Relaxed crystal structures

ZrV2O6 (Cm), relaxed in r2SCAN+U:
{"group": "Cm", "cell": {"a": 9.677, "b": 3.642, "c": 6.553, "beta": 118.35}, "sites": [["Zr", "2a", 0, 0, 0], ["V", "2a", 0.165, 0, 0.6087], ["V", "2a", 0.8012, 0, 0.3581], ["O", "2a", 0.0132, 0, 0.6849], ["O", "2a", 0.2367, 0, 0.3525], ["O", "2a", 0.3469, 0, 0.8836], ["O", "2a", 0.6303, 0, 0.0659], ["O", "2a", 0.7109, 0, 0.5765], ["O", "2a", 0.9512, 0, 0.278]]}
